Relaxed crystal structures

NaLuS2 (R-3m), relaxed in PBE:
{"group": "R-3m", "cell": {"a": 3.904, "c": 20.027}, "sites": [["Na", "3a", 0, 0, 0], ["Lu", "3b", 0, 0, 0.5], ["S", "6c", 0, 0, 0.241]]}

NaHCl2 (R-3m), relaxed in PBE:
{"group": "R-3m", "cell": {"a": 4.336, "c": 17.759}, "sites": [["Na", "3a", 0, 0, 0], ["H", "3b", 0, 0, 0.5], ["Cl", "6c", 0, 0, 0.4121]]}

NaCuCl2 (R-3m), relaxed in PBE:
{"group": "R-3m", "cell": {"a": 4.295, "c": 21.193}, "sites": [["Na", "3a", 0, 0, 0], ["Cu", "3b", 0, 0, 0.5], ["Cl", "6c", 0, 0, 0.4004]]}

NaLuTe2 (R-3m), relaxed in PBE:
{"group": "R-3m", "cell": {"a": 4.362, "c": 22.676}, "sites": [["Na", "3a", 0, 0, 0], ["Lu", "3b", 0, 0, 0.5], ["Te", "6c", 0, 0, 0.2426]]}

NaHI2 (R-3m), relaxed in PBE:
{"group": "R-3m", "cell": {"a": 4.947, "c": 21.207}, "sites": [["Na", "3a", 0, 0, 0], ["H", "3b", 0, 0, 0.5], ["I", "6c", 0, 0, 0.4095]]}
